Relaxed structures: P4/nmm Ta2Se(001) on F-43m CdSe(110)

9 cells of Ta2Se(001) on 4 of CdSe(110), with [130] along [1-1-1]; the film is strained by +4.8% and −1.2% in the plane and −0.9% along its normal. The learned potential PET-MAD placed the film on the substrate, for up to three pairs of terminations. DFT then relaxed up to 6 Å on each side of the interface, with the rest of the substrate held and the rest of the film rigid, and the same atoms of each slab alone.

The interface (44 Cd, 80 Se and 72 Ta atoms), relaxed in r2SCAN+rVV10:
196
Lattice="8.6421 6.1109 0 -8.6421 6.1109 0 0 0 56" pbc="T T F"
Se -2.155 1.693 7.13
Se 2.166 1.693 7.13
Se -2.155 7.804 7.13
Se 2.166 7.804 7.13
Cd 0.005 0.479 7.862
Cd -4.316 6.59 7.862
Cd 0.005 6.59 7.862
Cd 4.326 6.59 7.862
Cd -2.156 3.071 9.355
Cd 2.165 3.071 9.355
Cd -2.156 9.182 9.355
Cd 2.165 9.182 9.355
Se -4.318 4.598 9.524
Se 0.004 4.598 9.524
Se 4.325 4.598 9.524
Se 0.003 10.708 9.524
Se -2.156 1.574 11.592
Se 2.165 1.574 11.592
Se -2.156 7.685 11.592
Se 2.165 7.685 11.592
Cd 0.005 0.041 11.681
Cd -4.316 6.152 11.681
Cd 0.005 6.152 11.681
Cd 4.326 6.152 11.681
Cd -2.16 3.055 13.787
Cd 2.16 3.055 13.787
Se -4.321 4.583 13.787
Se 0 4.583 13.787
Se 4.321 4.583 13.787
Cd -2.16 9.166 13.787
Cd 2.16 9.166 13.787
Se 0 10.694 13.787
Cd 0 0 15.947
Se -2.161 1.528 15.947
Se 2.161 1.528 15.947
Cd -4.321 6.111 15.947
Cd 0 6.111 15.947
Cd 4.321 6.111 15.947
Se -2.16 7.639 15.947
Se 2.16 7.639 15.947
Cd -2.16 3.055 18.108
Cd 2.16 3.055 18.108
Se -4.321 4.583 18.108
Se 0 4.583 18.108
Se 4.321 4.583 18.108
Cd -2.16 9.166 18.108
Cd 2.16 9.166 18.108
Se 0 10.694 18.108
Cd 0 0 20.268
Se -2.16 1.528 20.268
Se 2.16 1.528 20.268
Cd -4.321 6.111 20.268
Cd 0 6.111 20.268
Cd 4.321 6.111 20.268
Se -2.16 7.639 20.268
Se 2.16 7.639 20.268
Cd -2.16 3.055 22.429
Cd 2.16 3.055 22.429
Se -4.321 4.583 22.429
Se 0 4.583 22.429
Se 4.321 4.583 22.429
Cd -2.16 9.166 22.429
Cd 2.16 9.166 22.429
Se 0 10.694 22.429
Cd -0.005 0.044 24.529
Cd -4.327 6.151 24.538
Se -2.171 1.558 24.603
Se 2.154 1.568 24.618
Cd -0.002 6.125 24.557
Cd 4.32 6.126 24.551
Se -2.158 7.665 24.607
Se 2.161 7.654 24.591
Se -4.309 4.617 26.705
Se -0.001 4.602 26.736
Se 4.299 4.564 26.702
Se -0.009 10.684 26.661
Cd -2.165 3.069 26.798
Cd -2.171 9.164 26.81
Cd 2.174 9.196 26.755
Cd 2.136 3.036 26.852
Cd -0.001 0.38 28.389
Cd 4.305 6.527 28.385
Cd 0.015 6.568 28.433
Cd -4.293 6.537 28.45
Se -2.16 1.647 28.989
Se 2.184 7.851 28.989
Se 2.149 1.63 29.066
Se -2.143 7.834 29.064
Se -6.195 5.055 31.94
Se -2.356 10.499 31.946
Se -0.423 0.985 31.977
Se -3.324 3.029 31.977
Se 1.482 3.715 31.965
Se -1.39 5.725 31.953
Se 3.418 6.408 31.968
Se -4.274 7.776 31.978
Se 0.516 8.456 31.979
Ta -3.796 5.4 33.148
Ta -6.67 7.434 33.144
Ta -1.876 8.113 33.14
Ta 2.923 8.793 33.148
Ta 0.046 10.83 33.147
Ta -0.915 3.361 33.154
Ta 3.889 4.039 33.151
Ta 1.01 6.081 33.154
Ta 5.816 6.757 33.153
Ta -0.428 0.984 34.761
Ta -3.316 3.022 34.762
Ta 1.488 3.7 34.758
Ta -6.195 5.059 34.751
Ta -1.393 5.738 34.755
Ta 3.411 6.417 34.759
Ta -4.272 7.774 34.761
Ta 0.525 8.454 34.761
Ta -2.352 10.49 34.752
Ta -0.912 3.361 36.258
Ta 3.889 4.04 36.258
Ta -3.793 5.398 36.258
Ta 1.008 6.077 36.258
Ta 5.809 6.756 36.258
Ta -6.674 7.435 36.258
Ta -1.872 8.114 36.258
Ta 2.929 8.793 36.258
Ta 0.048 10.83 36.258
Ta -0.432 0.986 37.867
Ta -3.313 3.022 37.867
Ta 1.488 3.701 37.867
Ta -6.194 5.059 37.867
Ta -1.393 5.739 37.867
Ta 3.409 6.418 37.867
Ta -4.273 7.775 37.867
Ta 0.528 8.454 37.867
Ta -2.353 10.491 37.867
Se -0.913 3.36 39.056
Se 3.888 4.039 39.056
Se -3.794 5.397 39.056
Se 1.008 6.076 39.056
Se 5.809 6.755 39.056
Se -6.674 7.434 39.056
Se -1.873 8.113 39.056
Se 2.928 8.792 39.056
Se 0.047 10.829 39.056
Se -0.433 0.984 41.841
Se -3.314 3.021 41.841
Se 1.488 3.699 41.841
Se -6.194 5.058 41.841
Se -1.393 5.737 41.841
Se 3.408 6.415 41.841
Se -4.274 7.773 41.841
Se 0.527 8.452 41.841
Se -2.353 10.489 41.841
Ta -0.911 3.362 43.031
Ta 3.89 4.041 43.031
Ta -3.792 5.399 43.031
Ta 1.009 6.078 43.031
Ta 5.81 6.757 43.031
Ta -6.673 7.436 43.031
Ta -1.872 8.115 43.031
Ta 2.93 8.794 43.031
Ta 0.049 10.831 43.031
Ta -0.432 0.985 44.639
Ta -3.312 3.022 44.639
Ta 1.489 3.701 44.639
Ta -6.193 5.059 44.639
Ta -1.392 5.738 44.639
Ta 3.409 6.417 44.639
Ta -4.272 7.775 44.639
Ta 0.529 8.454 44.639
Ta -2.352 10.491 44.639
Ta -0.91 3.362 46.145
Ta 3.891 4.041 46.145
Ta -3.791 5.399 46.145
Ta 1.01 6.078 46.145
Ta 5.811 6.757 46.145
Ta -6.672 7.436 46.145
Ta -1.871 8.115 46.145
Ta 2.931 8.794 46.145
Ta 0.05 10.831 46.145
Ta -0.436 0.982 47.733
Ta -3.317 3.019 47.733
Ta 1.485 3.698 47.733
Ta -6.197 5.056 47.733
Ta -1.396 5.735 47.733
Ta 3.405 6.414 47.733
Ta -4.277 7.771 47.733
Ta 0.524 8.45 47.733
Ta -2.356 10.488 47.733
Se -0.915 3.362 48.912
Se 3.886 4.04 48.912
Se -3.796 5.399 48.912
Se 1.005 6.077 48.912
Se 5.806 6.756 48.912
Se -6.677 7.436 48.912
Se -1.876 8.114 48.912
Se 2.925 8.793 48.912
Se 0.045 10.83 48.912

The strained slab of P4/nmm Ta2Se(001) alone (36 Se and 72 Ta atoms), relaxed in r2SCAN+rVV10:
108
Lattice="8.6421 6.1109 0 -8.6421 6.1109 0 0 0 30.24" pbc="T T F"
Se -0.42 0.977 6.636
Se -3.301 3.014 6.636
Se 1.5 3.693 6.636
Se -6.182 5.051 6.636
Se -1.381 5.73 6.636
Se 3.42 6.409 6.636
Se -4.261 7.767 6.636
Se 0.54 8.446 6.636
Se -2.341 10.483 6.636
Ta -0.901 3.354 7.825
Ta 3.9 4.033 7.825
Ta -3.781 5.391 7.825
Ta 1.02 6.07 7.825
Ta 5.821 6.749 7.825
Ta -6.662 7.428 7.825
Ta -1.861 8.107 7.825
Ta 2.94 8.786 7.825
Ta 0.059 10.823 7.825
Ta -0.42 0.977 9.429
Ta -3.301 3.014 9.429
Ta 1.5 3.693 9.429
Ta -6.182 5.051 9.429
Ta -1.38 5.73 9.429
Ta 3.421 6.409 9.429
Ta -4.261 7.767 9.429
Ta 0.54 8.446 9.429
Ta -2.341 10.483 9.429
Ta -0.9 3.353 10.93
Ta 3.901 4.032 10.93
Ta -3.781 5.39 10.93
Ta 1.02 6.069 10.93
Ta 5.821 6.748 10.93
Ta -6.662 7.427 10.93
Ta -1.861 8.106 10.93
Ta 2.941 8.785 10.93
Ta 0.06 10.822 10.93
Ta -0.42 0.978 12.539
Ta -3.301 3.015 12.539
Ta 1.5 3.694 12.539
Ta -6.182 5.052 12.539
Ta -1.381 5.731 12.539
Ta 3.421 6.41 12.539
Ta -4.261 7.768 12.539
Ta 0.54 8.447 12.539
Ta -2.341 10.484 12.539
Se -0.901 3.352 13.728
Se 3.9 4.031 13.728
Se -3.782 5.389 13.728
Se 1.019 6.068 13.728
Se 5.821 6.747 13.728
Se -6.662 7.426 13.728
Se -1.861 8.105 13.728
Se 2.94 8.784 13.728
Se 0.059 10.821 13.728
Se -0.421 0.976 16.513
Se -3.302 3.013 16.513
Se 1.499 3.692 16.513
Se -6.182 5.05 16.513
Se -1.381 5.729 16.513
Se 3.42 6.408 16.513
Se -4.262 7.766 16.513
Se 0.539 8.445 16.513
Se -2.341 10.482 16.513
Ta -0.899 3.354 17.703
Ta 3.902 4.033 17.703
Ta -3.78 5.391 17.703
Ta 1.021 6.07 17.703
Ta 5.822 6.749 17.703
Ta -6.661 7.428 17.703
Ta -1.86 8.107 17.703
Ta 2.942 8.786 17.703
Ta 0.061 10.823 17.703
Ta -0.42 0.978 19.311
Ta -3.3 3.014 19.311
Ta 1.501 3.693 19.311
Ta -6.181 5.051 19.311
Ta -1.38 5.731 19.311
Ta 3.421 6.409 19.311
Ta -4.261 7.768 19.311
Ta 0.541 8.447 19.311
Ta -2.34 10.483 19.311
Ta -0.898 3.354 20.817
Ta 3.903 4.033 20.817
Ta -3.779 5.391 20.817
Ta 1.022 6.07 20.817
Ta 5.823 6.749 20.817
Ta -6.66 7.428 20.817
Ta -1.859 8.107 20.817
Ta 2.942 8.786 20.817
Ta 0.062 10.823 20.817
Ta -0.424 0.974 22.405
Ta -3.305 3.011 22.405
Ta 1.497 3.69 22.405
Ta -6.185 5.048 22.405
Ta -1.384 5.727 22.405
Ta 3.417 6.406 22.405
Ta -4.265 7.764 22.405
Ta 0.536 8.443 22.405
Ta -2.344 10.48 22.405
Se -0.904 3.354 23.584
Se 3.898 4.033 23.584
Se -3.784 5.391 23.584
Se 1.017 6.07 23.584
Se 5.818 6.749 23.584
Se -6.665 7.428 23.584
Se -1.864 8.107 23.584
Se 2.937 8.786 23.584
Se 0.057 10.823 23.584
